Relaxed surfaces of SmAg4Cd2 (I4/mmm)

Miller indices refer to the conventional cell with roughly a = 7.2 Å, c = 5.6 Å. A slab's termination, or an adsorbate's site, needn't be the most stable one. Unless it was free, the lattice is the bulk crystal's, which may come from another functional.

A (110) slab (8 Ag, 4 Cd and 2 Sm atoms), relaxed in RPBE with the first 7 atoms held:
14
Lattice="5.6559 0 0 2.828 5.1962 0 0 0 23.8479" pbc="T T F"
Ag 5.656 1.968 6.348
Ag 2.828 3.228 6.348
Sm 2.828 0 6.717
Ag 0 0 8.484
Cd 1.414 2.598 9.078
Cd 4.242 2.598 9.078
Ag 2.828 0 9.672
Sm 0 0 11.71
Ag 2.828 1.958 11.698
Ag 5.656 3.238 11.698
Ag 2.828 0 13.832
Cd 1.414 2.598 14.269
Cd 4.242 2.598 14.269
Ag 0 0 14.786

A (110) slab with CO added as an adsorbate (8 Ag, 1 C, 4 Cd, 1 O and 2 Sm atoms), relaxed in RPBE with the first 7 atoms held:
16
Lattice="5.6559 0 0 2.828 5.1962 0 0 0 23.8479" pbc="T T F"
Ag 0 0 6.589
Cd 1.414 2.598 7.093
Cd 4.242 2.598 7.093
Ag 2.828 0 7.57
Sm 0 0 9.672
Ag 2.828 2.004 9.672
Ag 5.656 3.192 9.672
Ag 2.84 0 11.646
Cd 1.423 2.6 12.272
Cd 4.251 2.59 12.301
Ag 2.845 5.191 12.871
Sm 2.854 0.049 14.702
Ag 5.681 1.951 14.95
Ag 2.811 3.234 14.955
C 3.227 1.354 16.832
O 3.351 1.746 17.92
